Relaxed surfaces of Zn3Al24O40 (Cm)

Miller indices refer to the conventional cell with roughly a = 9.8 Å, b = 5.7 Å, c = 23.3 Å, beta = 98.2°. A slab's termination, or an adsorbate's site, needn't be the most stable one. Unless it was free, the lattice is the bulk crystal's, which may come from another functional.

A (001) slab with N added as an adsorbate (24 Al, 1 N, 40 O and 3 Zn atoms, net moment 0.9 μB), relaxed in RPBE with the first 55 atoms held:
68
Lattice="5.7394 0 0 -2.8413 4.9868 0 0 0 35.8938" pbc="T T F"
Al 2.891 1.655 6.135
O -1.367 2.517 6.325
O 1.411 2.515 6.331
O 0.034 4.929 6.325
O -2.836 4.984 6.35
Al 0.016 1.632 7.252
Al -1.426 4.164 7.252
Al 1.488 4.165 7.252
O 0.023 3.322 8.444
O 1.279 0.732 8.461
O 4.471 0.737 8.457
O 2.895 3.513 8.461
Zn 2.875 1.664 9.066
Al 0 0 9.652
Al 0.018 3.325 10.301
O 0.005 1.542 10.873
O -1.518 4.218 10.874
O 1.561 4.219 10.873
O 2.873 1.666 11.087
Al 1.476 0.864 12.117
Al 4.256 0.862 12.122
Al 2.878 3.276 12.117
O -1.423 2.501 13.014
O 1.434 2.502 13.012
O 0.021 4.985 13.014
O 5.732 0.004 13.104
Al 0.007 3.332 13.657
Al 5.73 0.005 15.014
O 0.001 3.335 15.476
O 1.441 0.845 15.624
O 4.286 0.845 15.627
O 2.878 3.317 15.624
Al 2.862 0.023 16.53
Al 1.451 2.492 16.535
Al 4.295 2.489 16.53
O 2.865 1.671 17.672
O 0.008 1.891 17.677
O 1.259 4.044 17.677
O -1.257 4.066 17.696
Zn 5.711 0.017 18.303
Al -0.027 3.351 18.924
Al 2.921 1.638 19.503
O -1.271 2.413 20.046
O 0.172 4.897 20.046
O 1.391 2.527 20.151
O 5.564 0.102 20.295
Al -0.011 1.717 21.316
Al 1.401 4.147 21.316
O 4.347 0.809 22.438
O 0.099 3.278 22.407
O 1.288 0.905 22.476
O 2.75 3.419 22.476
Al 2.816 1.699 22.974
Al -2.751 4.934 23.509
Al 0.072 3.294 24.19
O -1.472 4.174 24.776
O 1.578 4.2 24.813
O 2.891 1.676 24.924
O 0.025 1.642 24.988
Al 2.911 3.355 25.921
Al 4.312 0.74 26.044
Al 1.48 0.751 26.053
O -2.809 4.95 26.862
O 0.049 4.96 26.893
O 1.74 2.378 27.188
O 4.066 2.37 27.182
Zn 0.029 3.274 27.646
N 2.903 2.314 28.219

A (001) slab with N added as an adsorbate (24 Al, 1 N, 40 O and 3 Zn atoms, net moment 2.9 μB), relaxed in RPBE with the first 55 atoms held:
68
Lattice="5.7394 0 0 -2.8413 4.9868 0 0 0 35.8938" pbc="T T F"
Al 2.891 1.655 6.135
O -1.367 2.517 6.325
O 1.411 2.515 6.331
O 0.034 4.929 6.325
O -2.836 4.984 6.35
Al 0.016 1.632 7.252
Al -1.426 4.164 7.252
Al 1.488 4.165 7.252
O 0.023 3.322 8.444
O 1.279 0.732 8.461
O 4.471 0.737 8.457
O 2.895 3.513 8.461
Zn 2.875 1.664 9.066
Al 0 0 9.652
Al 0.018 3.325 10.301
O 0.005 1.542 10.873
O -1.518 4.218 10.874
O 1.561 4.219 10.873
O 2.873 1.666 11.087
Al 1.476 0.864 12.117
Al 4.256 0.862 12.122
Al 2.878 3.276 12.117
O -1.423 2.501 13.014
O 1.434 2.502 13.012
O 0.021 4.985 13.014
O 5.732 0.004 13.104
Al 0.007 3.332 13.657
Al 5.73 0.005 15.014
O 0.001 3.335 15.476
O 1.441 0.845 15.624
O 4.286 0.845 15.627
O 2.878 3.317 15.624
Al 2.862 0.023 16.53
Al 1.451 2.492 16.535
Al 4.295 2.489 16.53
O 2.865 1.671 17.672
O 0.008 1.891 17.677
O 1.259 4.044 17.677
O -1.257 4.066 17.696
Zn 5.711 0.017 18.303
Al -0.027 3.351 18.924
Al 2.921 1.638 19.503
O -1.271 2.413 20.046
O 0.172 4.897 20.046
O 1.391 2.527 20.151
O 5.564 0.102 20.295
Al -0.011 1.717 21.316
Al 1.401 4.147 21.316
O 4.347 0.809 22.438
O 0.099 3.278 22.407
O 1.288 0.905 22.476
O 2.75 3.419 22.476
Al 2.816 1.699 22.974
Al -2.751 4.934 23.509
Al 0.072 3.294 24.19
O 0.006 1.562 24.847
O -1.466 4.168 24.795
O 1.56 4.213 24.755
O 2.949 1.702 24.879
Al 4.315 0.752 25.912
Al 2.837 3.35 25.926
Al 1.437 0.839 26.129
O 2.927 0.164 26.942
O 2.882 4.955 26.854
O 1.618 2.461 26.953
O 4.258 2.447 27.124
Zn 0.528 3.626 27.906
N -1.197 2.621 28.361

A (001) slab with C added as an adsorbate (24 Al, 1 C, 40 O and 3 Zn atoms, net moment 1.5 μB), relaxed in RPBE with the first 55 atoms held:
68
Lattice="5.7394 0 0 -2.8413 4.9868 0 0 0 35.8938" pbc="T T F"
Al 2.891 1.655 6.135
O -1.367 2.517 6.325
O 1.411 2.515 6.331
O 0.034 4.929 6.325
O -2.836 4.984 6.35
Al 0.016 1.632 7.252
Al -1.426 4.164 7.252
Al 1.488 4.165 7.252
O 0.023 3.322 8.444
O 1.279 0.732 8.461
O 4.471 0.737 8.457
O 2.895 3.513 8.461
Zn 2.875 1.664 9.066
Al 0 0 9.652
Al 0.018 3.325 10.301
O 0.005 1.542 10.873
O -1.518 4.218 10.874
O 1.561 4.219 10.873
O 2.873 1.666 11.087
Al 1.476 0.864 12.117
Al 4.256 0.862 12.122
Al 2.878 3.276 12.117
O -1.423 2.501 13.014
O 1.434 2.502 13.012
O 0.021 4.985 13.014
O 5.732 0.004 13.104
Al 0.007 3.332 13.657
Al 5.73 0.005 15.014
O 0.001 3.335 15.476
O 1.441 0.845 15.624
O 4.286 0.845 15.627
O 2.878 3.317 15.624
Al 2.862 0.023 16.53
Al 1.451 2.492 16.535
Al 4.295 2.489 16.53
O 2.865 1.671 17.672
O 0.008 1.891 17.677
O 1.259 4.044 17.677
O -1.257 4.066 17.696
Zn 5.711 0.017 18.303
Al -0.027 3.351 18.924
Al 2.921 1.638 19.503
O -1.271 2.413 20.046
O 0.172 4.897 20.046
O 1.391 2.527 20.151
O 5.564 0.102 20.295
Al -0.011 1.717 21.316
Al 1.401 4.147 21.316
O 4.347 0.809 22.438
O 0.099 3.278 22.407
O 1.288 0.905 22.476
O 2.75 3.419 22.476
Al 2.816 1.699 22.974
Al -2.751 4.934 23.509
Al 0.072 3.294 24.19
O -1.446 4.176 24.823
O 0.016 1.585 24.881
O 2.886 1.658 24.881
O 1.529 4.189 24.881
Al 1.429 0.809 25.993
Al 4.358 0.803 25.992
Al 2.903 3.345 25.993
O -2.809 4.968 26.851
O 2.89 0.298 27.133
O 1.73 2.33 27.145
O 4.07 2.329 27.133
C 2.889 1.657 27.94
Zn 0.011 3.329 28.278

A (001) slab with C added as an adsorbate (24 Al, 1 C, 40 O and 3 Zn atoms, net moment 1.5 μB), relaxed in RPBE with the first 55 atoms held:
68
Lattice="5.7394 0 0 -2.8413 4.9868 0 0 0 35.8938" pbc="T T F"
Al 2.891 1.655 6.135
O -1.367 2.517 6.325
O 1.411 2.515 6.331
O 0.034 4.929 6.325
O -2.836 4.984 6.35
Al 0.016 1.632 7.252
Al -1.426 4.164 7.252
Al 1.488 4.165 7.252
O 0.023 3.322 8.444
O 1.279 0.732 8.461
O 4.471 0.737 8.457
O 2.895 3.513 8.461
Zn 2.875 1.664 9.066
Al 0 0 9.652
Al 0.018 3.325 10.301
O 0.005 1.542 10.873
O -1.518 4.218 10.874
O 1.561 4.219 10.873
O 2.873 1.666 11.087
Al 1.476 0.864 12.117
Al 4.256 0.862 12.122
Al 2.878 3.276 12.117
O -1.423 2.501 13.014
O 1.434 2.502 13.012
O 0.021 4.985 13.014
O 5.732 0.004 13.104
Al 0.007 3.332 13.657
Al 5.73 0.005 15.014
O 0.001 3.335 15.476
O 1.441 0.845 15.624
O 4.286 0.845 15.627
O 2.878 3.317 15.624
Al 2.862 0.023 16.53
Al 1.451 2.492 16.535
Al 4.295 2.489 16.53
O 2.865 1.671 17.672
O 0.008 1.891 17.677
O 1.259 4.044 17.677
O -1.257 4.066 17.696
Zn 5.711 0.017 18.303
Al -0.027 3.351 18.924
Al 2.921 1.638 19.503
O -1.271 2.413 20.046
O 0.172 4.897 20.046
O 1.391 2.527 20.151
O 5.564 0.102 20.295
Al -0.011 1.717 21.316
Al 1.401 4.147 21.316
O 4.347 0.809 22.438
O 0.099 3.278 22.407
O 1.288 0.905 22.476
O 2.75 3.419 22.476
Al 2.816 1.699 22.974
Al -2.751 4.934 23.509
Al 0.072 3.294 24.19
O -1.457 4.171 24.832
O 1.56 4.217 24.769
O 0.007 1.589 24.906
O 2.965 1.713 24.928
Al 4.325 0.718 25.91
Al 2.811 3.38 25.918
Al 1.478 0.863 26.165
O -2.819 4.971 26.874
O 2.972 0.178 26.993
O 1.658 2.492 27.006
Zn 0.204 3.439 27.811
C -0.726 2.905 29.487
O 4.197 2.43 30.156

A (001) slab (24 Al, 40 O and 3 Zn atoms, net moment 1.9 μB), relaxed in RPBE with the first 55 atoms held:
67
Lattice="5.7394 0 0 -2.8413 4.9868 0 0 0 35.8938" pbc="T T F"
Al 2.891 1.655 6.135
O -1.367 2.517 6.325
O 1.411 2.515 6.331
O 0.034 4.929 6.325
O -2.836 4.984 6.35
Al 0.016 1.632 7.252
Al -1.426 4.164 7.252
Al 1.488 4.165 7.252
O 0.023 3.322 8.444
O 1.279 0.732 8.461
O 4.471 0.737 8.457
O 2.895 3.513 8.461
Zn 2.875 1.664 9.066
Al 0 0 9.652
Al 0.018 3.325 10.301
O 0.005 1.542 10.873
O -1.518 4.218 10.874
O 1.561 4.219 10.873
O 2.873 1.666 11.087
Al 1.476 0.864 12.117
Al 4.256 0.862 12.122
Al 2.878 3.276 12.117
O -1.423 2.501 13.014
O 1.434 2.502 13.012
O 0.021 4.985 13.014
O 5.732 0.004 13.104
Al 0.007 3.332 13.657
Al 5.73 0.005 15.014
O 0.001 3.335 15.476
O 1.441 0.845 15.624
O 4.286 0.845 15.627
O 2.878 3.317 15.624
Al 2.862 0.023 16.53
Al 1.451 2.492 16.535
Al 4.295 2.489 16.53
O 2.865 1.671 17.672
O 0.008 1.891 17.677
O 1.259 4.044 17.677
O -1.257 4.066 17.696
Zn 5.711 0.017 18.303
Al -0.027 3.351 18.924
Al 2.921 1.638 19.503
O -1.271 2.413 20.046
O 0.172 4.897 20.046
O 1.391 2.527 20.151
O 5.564 0.102 20.295
Al -0.011 1.717 21.316
Al 1.401 4.147 21.316
O 4.347 0.809 22.438
O 0.099 3.278 22.407
O 1.288 0.905 22.476
O 2.75 3.419 22.476
Al 2.816 1.699 22.974
Al -2.751 4.934 23.509
Al 0.072 3.294 24.19
O -1.452 4.179 24.73
O 0.022 1.549 24.774
O 2.887 1.658 24.829
O 1.564 4.201 24.774
Al 1.456 0.824 26.012
Al 4.339 0.814 25.998
Al 2.903 3.314 26.012
O -2.808 4.967 26.818
O 2.896 0.122 26.948
O 4.225 2.41 26.948
O 1.58 2.417 26.962
Zn 0.028 3.319 27.509

A (001) slab with O added as an adsorbate (24 Al, 41 O and 3 Zn atoms, net moment 1.8 μB), relaxed in RPBE with the first 54 atoms held:
68
Lattice="5.7394 0 0 -2.8413 4.9868 0 0 0 35.8938" pbc="T T F"
Zn 0.029 3.319 5.887
O 2.896 0.122 6.443
O 1.582 2.416 6.428
O 4.225 2.41 6.443
O -2.807 4.967 6.575
Al 1.456 0.823 7.382
Al 4.34 0.813 7.397
Al 2.903 3.314 7.382
O 0.022 1.549 8.618
O 2.887 1.658 8.563
O 1.563 4.201 8.618
O -1.451 4.179 8.662
Al 0.072 3.294 9.204
Al -2.751 4.934 9.885
Al 2.816 1.699 10.419
O 1.288 0.905 10.918
O 2.75 3.419 10.918
O 4.347 0.809 10.955
O 0.099 3.278 10.987
Al -0.011 1.717 12.077
Al 1.401 4.147 12.077
O 5.564 0.102 13.099
O 1.391 2.527 13.243
O -1.271 2.413 13.348
O 0.172 4.897 13.348
Al 2.921 1.638 13.891
Al -0.027 3.351 14.47
Zn 5.711 0.017 15.09
O 2.865 1.671 15.722
O 0.008 1.891 15.717
O 1.259 4.044 15.717
O -1.257 4.066 15.698
Al 2.862 0.023 16.864
Al 1.451 2.492 16.859
Al 4.295 2.489 16.864
O 1.441 0.845 17.77
O 4.286 0.845 17.767
O 2.878 3.317 17.77
O 0.001 3.335 17.918
Al 5.73 0.005 18.38
Al 0.007 3.332 19.737
O 5.732 0.004 20.29
O -1.423 2.501 20.379
O 1.434 2.502 20.382
O 0.021 4.985 20.379
Al 1.476 0.864 21.276
Al 4.256 0.862 21.271
Al 2.878 3.276 21.276
O 2.873 1.666 22.307
O 0.005 1.542 22.521
O -1.518 4.218 22.52
O 1.561 4.219 22.521
Al 0.018 3.325 23.093
Al 0 0 23.742
Zn 2.831 1.691 24.286
O 1.251 0.748 24.938
O 4.437 0.757 24.883
O 2.868 3.53 24.938
O 0.033 3.316 24.958
Al -0.072 1.627 26.083
Al 1.448 4.244 26.083
Al -1.47 4.19 26.189
O 5.686 0.031 27.031
O 1.418 2.509 27.007
O -1.386 2.518 27.051
O 0.024 4.944 27.051
Al 2.96 1.615 27.582
O 1.653 2.384 28.533

A (001) slab with O added as an adsorbate (24 Al, 41 O and 3 Zn atoms, net moment 1.8 μB), relaxed in RPBE with the first 55 atoms held:
68
Lattice="5.7394 0 0 -2.8413 4.9868 0 0 0 35.8938" pbc="T T F"
Al 2.891 1.655 6.135
O -1.367 2.517 6.325
O 1.411 2.515 6.331
O 0.034 4.929 6.325
O -2.836 4.984 6.35
Al 0.016 1.632 7.252
Al -1.426 4.164 7.252
Al 1.488 4.165 7.252
O 0.023 3.322 8.444
O 1.279 0.732 8.461
O 4.471 0.737 8.457
O 2.895 3.513 8.461
Zn 2.875 1.664 9.066
Al 0 0 9.652
Al 0.018 3.325 10.301
O 0.005 1.542 10.873
O -1.518 4.218 10.874
O 1.561 4.219 10.873
O 2.873 1.666 11.087
Al 1.476 0.864 12.117
Al 4.256 0.862 12.122
Al 2.878 3.276 12.117
O -1.423 2.501 13.014
O 1.434 2.502 13.012
O 0.021 4.985 13.014
O 5.732 0.004 13.104
Al 0.007 3.332 13.657
Al 5.73 0.005 15.014
O 0.001 3.335 15.476
O 1.441 0.845 15.624
O 4.286 0.845 15.627
O 2.878 3.317 15.624
Al 2.862 0.023 16.53
Al 1.451 2.492 16.535
Al 4.295 2.489 16.53
O 2.865 1.671 17.672
O 0.008 1.891 17.677
O 1.259 4.044 17.677
O -1.257 4.066 17.696
Zn 5.711 0.017 18.303
Al -0.027 3.351 18.924
Al 2.921 1.638 19.503
O -1.271 2.413 20.046
O 0.172 4.897 20.046
O 1.391 2.527 20.151
O 5.564 0.102 20.295
Al -0.011 1.717 21.316
Al 1.401 4.147 21.316
O 4.347 0.809 22.438
O 0.099 3.278 22.407
O 1.288 0.905 22.476
O 2.75 3.419 22.476
Al 2.816 1.699 22.974
Al -2.751 4.934 23.509
Al 0.072 3.294 24.19
O 1.564 4.208 24.746
O 0.016 1.554 24.813
O -1.466 4.168 24.751
O 2.936 1.689 24.857
Al 4.312 0.742 25.943
Al 2.861 3.344 25.939
Al 1.441 0.833 26.1
O 2.902 4.947 26.83
O 2.904 0.116 26.92
O 1.622 2.452 26.949
O 4.283 2.394 26.968
Zn 0.369 3.531 27.845
O -1.177 2.383 28.335

A (001) slab (24 Al, 40 O and 3 Zn atoms, net moment 1.9 μB), relaxed in RPBE with the first 54 atoms held:
67
Lattice="5.7394 0 0 -2.8413 4.9868 0 0 0 35.8938" pbc="T T F"
Zn 0.029 3.319 5.887
O 2.896 0.122 6.443
O 1.582 2.416 6.428
O 4.225 2.41 6.443
O -2.807 4.967 6.575
Al 1.456 0.823 7.382
Al 4.34 0.813 7.397
Al 2.903 3.314 7.382
O 0.022 1.549 8.618
O 2.887 1.658 8.563
O 1.563 4.201 8.618
O -1.451 4.179 8.662
Al 0.072 3.294 9.204
Al -2.751 4.934 9.885
Al 2.816 1.699 10.419
O 1.288 0.905 10.918
O 2.75 3.419 10.918
O 4.347 0.809 10.955
O 0.099 3.278 10.987
Al -0.011 1.717 12.077
Al 1.401 4.147 12.077
O 5.564 0.102 13.099
O 1.391 2.527 13.243
O -1.271 2.413 13.348
O 0.172 4.897 13.348
Al 2.921 1.638 13.891
Al -0.027 3.351 14.47
Zn 5.711 0.017 15.09
O 2.865 1.671 15.722
O 0.008 1.891 15.717
O 1.259 4.044 15.717
O -1.257 4.066 15.698
Al 2.862 0.023 16.864
Al 1.451 2.492 16.859
Al 4.295 2.489 16.864
O 1.441 0.845 17.77
O 4.286 0.845 17.767
O 2.878 3.317 17.77
O 0.001 3.335 17.918
Al 5.73 0.005 18.38
Al 0.007 3.332 19.737
O 5.732 0.004 20.29
O -1.423 2.501 20.379
O 1.434 2.502 20.382
O 0.021 4.985 20.379
Al 1.476 0.864 21.276
Al 4.256 0.862 21.271
Al 2.878 3.276 21.276
O 2.873 1.666 22.307
O 0.005 1.542 22.521
O -1.518 4.218 22.52
O 1.561 4.219 22.521
Al 0.018 3.325 23.093
Al 0 0 23.742
Zn 2.875 1.665 24.262
O 1.283 0.735 24.922
O 4.466 0.74 24.925
O 0.023 3.322 24.943
O 2.895 3.508 24.922
Al 0.016 1.634 26.132
Al -1.425 4.164 26.133
Al 1.486 4.164 26.132
O -2.837 4.984 27.028
O -1.367 2.518 27.058
O 1.409 2.517 27.053
O 0.033 4.928 27.058
Al 2.89 1.656 27.232

A (001) slab with CO added as an adsorbate (24 Al, 1 C, 41 O and 3 Zn atoms, net moment 1.8 μB), relaxed in RPBE with the first 54 atoms held:
69
Lattice="5.7394 0 0 -2.8413 4.9868 0 0 0 35.8938" pbc="T T F"
Zn 0.029 3.319 5.887
O 2.896 0.122 6.443
O 1.582 2.416 6.428
O 4.225 2.41 6.443
O -2.807 4.967 6.575
Al 1.456 0.823 7.382
Al 4.34 0.813 7.397
Al 2.903 3.314 7.382
O 0.022 1.549 8.618
O 2.887 1.658 8.563
O 1.563 4.201 8.618
O -1.451 4.179 8.662
Al 0.072 3.294 9.204
Al -2.751 4.934 9.885
Al 2.816 1.699 10.419
O 1.288 0.905 10.918
O 2.75 3.419 10.918
O 4.347 0.809 10.955
O 0.099 3.278 10.987
Al -0.011 1.717 12.077
Al 1.401 4.147 12.077
O 5.564 0.102 13.099
O 1.391 2.527 13.243
O -1.271 2.413 13.348
O 0.172 4.897 13.348
Al 2.921 1.638 13.891
Al -0.027 3.351 14.47
Zn 5.711 0.017 15.09
O 2.865 1.671 15.722
O 0.008 1.891 15.717
O 1.259 4.044 15.717
O -1.257 4.066 15.698
Al 2.862 0.023 16.864
Al 1.451 2.492 16.859
Al 4.295 2.489 16.864
O 1.441 0.845 17.77
O 4.286 0.845 17.767
O 2.878 3.317 17.77
O 0.001 3.335 17.918
Al 5.73 0.005 18.38
Al 0.007 3.332 19.737
O 5.732 0.004 20.29
O -1.423 2.501 20.379
O 1.434 2.502 20.382
O 0.021 4.985 20.379
Al 1.476 0.864 21.276
Al 4.256 0.862 21.271
Al 2.878 3.276 21.276
O 2.873 1.666 22.307
O 0.005 1.542 22.521
O -1.518 4.218 22.52
O 1.561 4.219 22.521
Al 0.018 3.325 23.093
Al 0 0 23.742
Zn 2.877 1.665 24.279
O 1.281 0.734 24.921
O 4.471 0.738 24.926
O 0.023 3.323 24.94
O 2.895 3.513 24.922
Al 0.018 1.634 26.123
Al -1.424 4.166 26.124
Al 1.487 4.165 26.126
O -1.37 2.517 27.048
O 1.412 2.516 27.048
O -2.836 4.985 27.045
O 0.034 4.931 27.053
Al 2.889 1.655 27.35
C 3.064 1.758 29.545
O 3.246 1.866 30.66

A (001) slab with CO added as an adsorbate (24 Al, 1 C, 41 O and 3 Zn atoms, net moment 1.5 μB), relaxed in RPBE with the first 55 atoms held:
69
Lattice="5.7394 0 0 -2.8413 4.9868 0 0 0 35.8938" pbc="T T F"
Al 2.891 1.655 6.135
O -1.367 2.517 6.325
O 1.411 2.515 6.331
O 0.034 4.929 6.325
O -2.836 4.984 6.35
Al 0.016 1.632 7.252
Al -1.426 4.164 7.252
Al 1.488 4.165 7.252
O 0.023 3.322 8.444
O 1.279 0.732 8.461
O 4.471 0.737 8.457
O 2.895 3.513 8.461
Zn 2.875 1.664 9.066
Al 0 0 9.652
Al 0.018 3.325 10.301
O 0.005 1.542 10.873
O -1.518 4.218 10.874
O 1.561 4.219 10.873
O 2.873 1.666 11.087
Al 1.476 0.864 12.117
Al 4.256 0.862 12.122
Al 2.878 3.276 12.117
O -1.423 2.501 13.014
O 1.434 2.502 13.012
O 0.021 4.985 13.014
O 5.732 0.004 13.104
Al 0.007 3.332 13.657
Al 5.73 0.005 15.014
O 0.001 3.335 15.476
O 1.441 0.845 15.624
O 4.286 0.845 15.627
O 2.878 3.317 15.624
Al 2.862 0.023 16.53
Al 1.451 2.492 16.535
Al 4.295 2.489 16.53
O 2.865 1.671 17.672
O 0.008 1.891 17.677
O 1.259 4.044 17.677
O -1.257 4.066 17.696
Zn 5.711 0.017 18.303
Al -0.027 3.351 18.924
Al 2.921 1.638 19.503
O -1.271 2.413 20.046
O 0.172 4.897 20.046
O 1.391 2.527 20.151
O 5.564 0.102 20.295
Al -0.011 1.717 21.316
Al 1.401 4.147 21.316
O 4.347 0.809 22.438
O 0.099 3.278 22.407
O 1.288 0.905 22.476
O 2.75 3.419 22.476
Al 2.816 1.699 22.974
Al -2.751 4.934 23.509
Al 0.072 3.294 24.19
O -1.451 4.179 24.801
O 0.018 1.585 24.894
O 2.874 1.665 24.892
O 1.53 4.186 24.894
Al 1.437 0.789 25.965
Al 4.356 0.804 26.045
Al 2.924 3.347 25.965
O -2.796 4.96 26.857
O 2.862 0.242 27.1
O 4.104 2.38 27.1
O 1.725 2.333 27.176
C 2.729 1.75 27.962
Zn -0.267 3.491 28.309
O 2.809 1.703 29.152

A (001) slab with CO added as an adsorbate (24 Al, 1 C, 41 O and 3 Zn atoms, net moment 1.9 μB), relaxed in RPBE with the first 55 atoms held:
69
Lattice="5.7394 0 0 -2.8413 4.9868 0 0 0 35.8938" pbc="T T F"
Al 2.891 1.655 6.135
O -1.367 2.517 6.325
O 1.411 2.515 6.331
O 0.034 4.929 6.325
O -2.836 4.984 6.35
Al 0.016 1.632 7.252
Al -1.426 4.164 7.252
Al 1.488 4.165 7.252
O 0.023 3.322 8.444
O 1.279 0.732 8.461
O 4.471 0.737 8.457
O 2.895 3.513 8.461
Zn 2.875 1.664 9.066
Al 0 0 9.652
Al 0.018 3.325 10.301
O 0.005 1.542 10.873
O -1.518 4.218 10.874
O 1.561 4.219 10.873
O 2.873 1.666 11.087
Al 1.476 0.864 12.117
Al 4.256 0.862 12.122
Al 2.878 3.276 12.117
O -1.423 2.501 13.014
O 1.434 2.502 13.012
O 0.021 4.985 13.014
O 5.732 0.004 13.104
Al 0.007 3.332 13.657
Al 5.73 0.005 15.014
O 0.001 3.335 15.476
O 1.441 0.845 15.624
O 4.286 0.845 15.627
O 2.878 3.317 15.624
Al 2.862 0.023 16.53
Al 1.451 2.492 16.535
Al 4.295 2.489 16.53
O 2.865 1.671 17.672
O 0.008 1.891 17.677
O 1.259 4.044 17.677
O -1.257 4.066 17.696
Zn 5.711 0.017 18.303
Al -0.027 3.351 18.924
Al 2.921 1.638 19.503
O -1.271 2.413 20.046
O 0.172 4.897 20.046
O 1.391 2.527 20.151
O 5.564 0.102 20.295
Al -0.011 1.717 21.316
Al 1.401 4.147 21.316
O 4.347 0.809 22.438
O 0.099 3.278 22.407
O 1.288 0.905 22.476
O 2.75 3.419 22.476
Al 2.816 1.699 22.974
Al -2.751 4.934 23.509
Al 0.072 3.294 24.19
O -1.454 4.181 24.728
O 0.022 1.545 24.771
O 2.888 1.657 24.826
O 1.566 4.202 24.771
Al 1.455 0.82 26.003
Al 4.338 0.814 25.993
Al 2.904 3.315 26.003
O -2.809 4.967 26.827
O 2.893 0.107 26.935
O 1.573 2.421 26.945
O 4.237 2.419 26.937
Zn 0.019 3.322 27.628
C 0.604 3.088 29.699
O 1.234 2.834 30.611

A (001) slab with CO added as an adsorbate (24 Al, 1 C, 41 O and 3 Zn atoms, net moment 1.5 μB), relaxed in RPBE with the first 55 atoms held:
69
Lattice="5.7394 0 0 -2.8413 4.9868 0 0 0 35.8938" pbc="T T F"
Al 2.891 1.655 6.135
O -1.367 2.517 6.325
O 1.411 2.515 6.331
O 0.034 4.929 6.325
O -2.836 4.984 6.35
Al 0.016 1.632 7.252
Al -1.426 4.164 7.252
Al 1.488 4.165 7.252
O 0.023 3.322 8.444
O 1.279 0.732 8.461
O 4.471 0.737 8.457
O 2.895 3.513 8.461
Zn 2.875 1.664 9.066
Al 0 0 9.652
Al 0.018 3.325 10.301
O 0.005 1.542 10.873
O -1.518 4.218 10.874
O 1.561 4.219 10.873
O 2.873 1.666 11.087
Al 1.476 0.864 12.117
Al 4.256 0.862 12.122
Al 2.878 3.276 12.117
O -1.423 2.501 13.014
O 1.434 2.502 13.012
O 0.021 4.985 13.014
O 5.732 0.004 13.104
Al 0.007 3.332 13.657
Al 5.73 0.005 15.014
O 0.001 3.335 15.476
O 1.441 0.845 15.624
O 4.286 0.845 15.627
O 2.878 3.317 15.624
Al 2.862 0.023 16.53
Al 1.451 2.492 16.535
Al 4.295 2.489 16.53
O 2.865 1.671 17.672
O 0.008 1.891 17.677
O 1.259 4.044 17.677
O -1.257 4.066 17.696
Zn 5.711 0.017 18.303
Al -0.027 3.351 18.924
Al 2.921 1.638 19.503
O -1.271 2.413 20.046
O 0.172 4.897 20.046
O 1.391 2.527 20.151
O 5.564 0.102 20.295
Al -0.011 1.717 21.316
Al 1.401 4.147 21.316
O 4.347 0.809 22.438
O 0.099 3.278 22.407
O 1.288 0.905 22.476
O 2.75 3.419 22.476
Al 2.816 1.699 22.974
Al -2.751 4.934 23.509
Al 0.072 3.294 24.19
O 0.027 1.54 24.805
O -1.455 4.197 24.769
O 2.87 1.644 24.911
O 1.502 4.163 24.966
Al 1.417 0.789 25.871
Al 4.388 0.865 26.04
Al 2.967 3.332 26.052
O -1.405 2.478 26.906
O -2.79 4.98 26.857
O 2.799 0.299 27.212
O 1.681 2.239 27.221
C 2.388 1.35 28.028
Zn -0.292 3.118 28.369
O 2.517 1.418 29.218

A (001) slab with H added as an adsorbate (24 Al, 1 H, 40 O and 3 Zn atoms, net moment 0.9 μB), relaxed in RPBE with the first 55 atoms held:
68
Lattice="5.7394 0 0 -2.8413 4.9868 0 0 0 35.8938" pbc="T T F"
Al 2.891 1.655 6.135
O -1.367 2.517 6.325
O 1.411 2.515 6.331
O 0.034 4.929 6.325
O -2.836 4.984 6.35
Al 0.016 1.632 7.252
Al -1.426 4.164 7.252
Al 1.488 4.165 7.252
O 0.023 3.322 8.444
O 1.279 0.732 8.461
O 4.471 0.737 8.457
O 2.895 3.513 8.461
Zn 2.875 1.664 9.066
Al 0 0 9.652
Al 0.018 3.325 10.301
O 0.005 1.542 10.873
O -1.518 4.218 10.874
O 1.561 4.219 10.873
O 2.873 1.666 11.087
Al 1.476 0.864 12.117
Al 4.256 0.862 12.122
Al 2.878 3.276 12.117
O -1.423 2.501 13.014
O 1.434 2.502 13.012
O 0.021 4.985 13.014
O 5.732 0.004 13.104
Al 0.007 3.332 13.657
Al 5.73 0.005 15.014
O 0.001 3.335 15.476
O 1.441 0.845 15.624
O 4.286 0.845 15.627
O 2.878 3.317 15.624
Al 2.862 0.023 16.53
Al 1.451 2.492 16.535
Al 4.295 2.489 16.53
O 2.865 1.671 17.672
O 0.008 1.891 17.677
O 1.259 4.044 17.677
O -1.257 4.066 17.696
Zn 5.711 0.017 18.303
Al -0.027 3.351 18.924
Al 2.921 1.638 19.503
O -1.271 2.413 20.046
O 0.172 4.897 20.046
O 1.391 2.527 20.151
O 5.564 0.102 20.295
Al -0.011 1.717 21.316
Al 1.401 4.147 21.316
O 4.347 0.809 22.438
O 0.099 3.278 22.407
O 1.288 0.905 22.476
O 2.75 3.419 22.476
Al 2.816 1.699 22.974
Al -2.751 4.934 23.509
Al 0.072 3.294 24.19
O 0.032 1.565 24.849
O -1.456 4.182 24.753
O 1.554 4.184 24.849
O 2.858 1.675 24.872
Al 1.462 0.779 25.969
Al 2.945 3.331 25.969
Al 4.339 0.814 26.076
O -2.789 4.956 26.859
O 2.871 0.171 26.997
O 4.171 2.407 26.997
O 1.577 2.419 27.113
Zn -0.103 3.395 27.511
H 2.159 2.081 27.821
